Relaxed crystal structures

HoIn3 (Pm-3m), relaxed in r2SCAN:
{"group": "Pm-3m", "cell": {"a": 4.593}, "sites": [["Ho", "1a", 0, 0, 0], ["In", "3c", 0, 0.5, 0.5]]}

HoMgIn (P-62m), relaxed in r2SCAN:
{"group": "P-62m", "cell": {"a": 7.467, "c": 4.643}, "sites": [["Ho", "3f", 0.565, 0, 0], ["Mg", "3g", 0.2413, 0, 0.5], ["In", "2d", "1/3", "2/3", 0.5], ["In", "1a", 0, 0, 0]]}

Ho3In5 (Cmcm), relaxed in r2SCAN:
{"group": "Cmcm", "cell": {"a": 9.803, "b": 8.008, "c": 10.305}, "sites": [["Ho", "4c", 0, 0.6233, 0.25], ["Ho", "8e", 0.2035, 0, 0], ["In", "4c", 0, 0.0079, 0.25], ["In", "8f", 0, 0.3089, 0.4545], ["In", "8g", 0.2169, 0.2928, 0.25]]}

KHoIn7 (P4/mmm), relaxed in r2SCAN:
{"group": "P4/mmm", "cell": {"a": 4.636, "c": 11.696}, "sites": [["Ho", "1a", 0, 0, 0], ["In", "1c", 0.5, 0.5, 0], ["In", "4i", 0, 0.5, 0.1997], ["In", "2g", 0, 0, 0.3619], ["K", "1d", 0.5, 0.5, 0.5]]}

NaHoIn7 (P4/mmm), relaxed in r2SCAN:
{"group": "P4/mmm", "cell": {"a": 4.585, "c": 11.513}, "sites": [["Ho", "1a", 0, 0, 0], ["In", "1c", 0.5, 0.5, 0], ["In", "4i", 0, 0.5, 0.2063], ["In", "2g", 0, 0, 0.3719], ["Na", "1d", 0.5, 0.5, 0.5]]}

HoIn3Te4 (R-3m), relaxed in r2SCAN:
{"group": "R-3m", "cell": {"a": 4.383, "c": 46.623}, "sites": [["Ho", "3a", 0, 0, 0], ["In", "3b", 0, 0, 0.5], ["In", "6c", 0, 0, 0.2471], ["Te", "6c", 0, 0, 0.371], ["Te", "6c", 0, 0, 0.1299]]}

HoTl4In5 (Cmmm), relaxed in r2SCAN:
{"group": "Cmmm", "cell": {"a": 25.676, "b": 4.626, "c": 4.637}, "sites": [["Ho", "2a", 0, 0, 0], ["In", "2c", 0.5, 0, 0.5], ["In", "4h", 0.091, 0, 0.5], ["In", "4g", 0.409, 0, 0], ["Tl", "4g", 0.1807, 0, 0], ["Tl", "4h", 0.3045, 0, 0.5]]}

NaHoIn6 (P4/mmm), relaxed in r2SCAN:
{"group": "P4/mmm", "cell": {"a": 4.578, "c": 9.343}, "sites": [["Ho", "1a", 0, 0, 0], ["Na", "1b", 0, 0, 0.5], ["In", "1c", 0.5, 0.5, 0], ["In", "1d", 0.5, 0.5, 0.5], ["In", "4i", 0, 0.5, 0.2521]]}

NaHoIn6 (Fm-3m), relaxed in r2SCAN:
{"group": "Fm-3m", "cell": {"a": 9.25}, "sites": [["Ho", "4a", 0, 0, 0], ["Na", "4b", 0.5, 0.5, 0.5], ["In", "24d", 0, 0.25, 0.25]]}

Na2HoIn3 (P-3m1), relaxed in r2SCAN:
{"group": "P-3m1", "cell": {"a": 5.24, "c": 6.448}, "sites": [["Ho", "1a", 0, 0, 0], ["In", "1b", 0, 0, 0.5], ["In", "2d", "1/3", "2/3", 0.1634], ["Na", "2d", "1/3", "2/3", 0.6635]]}

HoIn9 (Cmmm), relaxed in r2SCAN:
{"group": "Cmmm", "cell": {"a": 24.575, "b": 4.658, "c": 4.434}, "sites": [["Ho", "2a", 0, 0, 0], ["In", "2c", 0.5, 0, 0.5], ["In", "4h", 0.0987, 0, 0.5], ["In", "4g", 0.4034, 0, 0], ["In", "4g", 0.1963, 0, 0], ["In", "4h", 0.3028, 0, 0.5]]}

NaHoIn8 (Amm2), relaxed in r2SCAN:
{"group": "Amm2", "cell": {"a": 4.534, "b": 4.581, "c": 24.259}, "sites": [["Ho", "2a", 0, 0, 0], ["In", "2b", 0.5, 0, 0.5045], ["In", "2b", 0.5, 0, 0.0998], ["In", "2b", 0.5, 0, 0.9006], ["In", "2a", 0, 0, 0.4027], ["In", "2a", 0, 0, 0.6006], ["Na", "2a", 0, 0, 0.2006], ["In", "2a", 0, 0, 0.8018], ["In", "2b", 0.5, 0, 0.303], ["In", "2b", 0.5, 0, 0.6932]]}

NaHoIn6 (P4/mmm), relaxed in r2SCAN:
{"group": "P4/mmm", "cell": {"a": 4.598, "c": 18.55}, "sites": [["In", "2f", 0, 0.5, 0], ["Ho", "2g", 0, 0, 0.1226], ["In", "2h", 0.5, 0.5, 0.1238], ["In", "4i", 0, 0.5, 0.2506], ["Na", "2g", 0, 0, 0.3745], ["In", "2h", 0.5, 0.5, 0.3726], ["In", "2e", 0, 0.5, 0.5]]}

HoTl3In4 (P4/mmm), relaxed in r2SCAN:
{"group": "P4/mmm", "cell": {"a": 4.611, "c": 20.144}, "sites": [["In", "2f", 0, 0.5, 0], ["Ho", "2g", 0, 0, 0.1124], ["In", "2h", 0.5, 0.5, 0.114], ["In", "4i", 0, 0.5, 0.2311], ["Tl", "2g", 0, 0, 0.3572], ["Tl", "2h", 0.5, 0.5, 0.3562], ["Tl", "2e", 0, 0.5, 0.5]]}

HoTl2In5 (P4/mmm), relaxed in r2SCAN:
{"group": "P4/mmm", "cell": {"a": 4.582, "c": 20.137}, "sites": [["In", "2f", 0, 0.5, 0], ["Ho", "2g", 0, 0, 0.1129], ["In", "2h", 0.5, 0.5, 0.1152], ["In", "4i", 0, 0.5, 0.2325], ["Tl", "2g", 0, 0, 0.3647], ["Tl", "2h", 0.5, 0.5, 0.3624], ["In", "2e", 0, 0.5, 0.5]]}

NaHoIn6 (P4/mmm), relaxed in r2SCAN:
{"group": "P4/mmm", "cell": {"a": 4.562, "c": 19.058}, "sites": [["In", "2f", 0, 0.5, 0], ["Ho", "2g", 0, 0, 0.1202], ["In", "2h", 0.5, 0.5, 0.1231], ["In", "4i", 0, 0.5, 0.2486], ["In", "2g", 0, 0, 0.3702], ["Na", "2h", 0.5, 0.5, 0.3764], ["In", "2e", 0, 0.5, 0.5]]}

HoTl2In4 (Cmmm), relaxed in r2SCAN:
{"group": "Cmmm", "cell": {"a": 35.368, "b": 4.612, "c": 4.549}, "sites": [["In", "2d", 0, 0, 0.5], ["In", "2b", 0.5, 0, 0], ["Ho", "4g", 0.0649, 0, 0], ["In", "4h", 0.435, 0, 0.5], ["In", "4h", 0.1324, 0, 0.5], ["In", "4g", 0.3674, 0, 0], ["Tl", "4g", 0.2009, 0, 0], ["Tl", "4h", 0.2909, 0, 0.5]]}
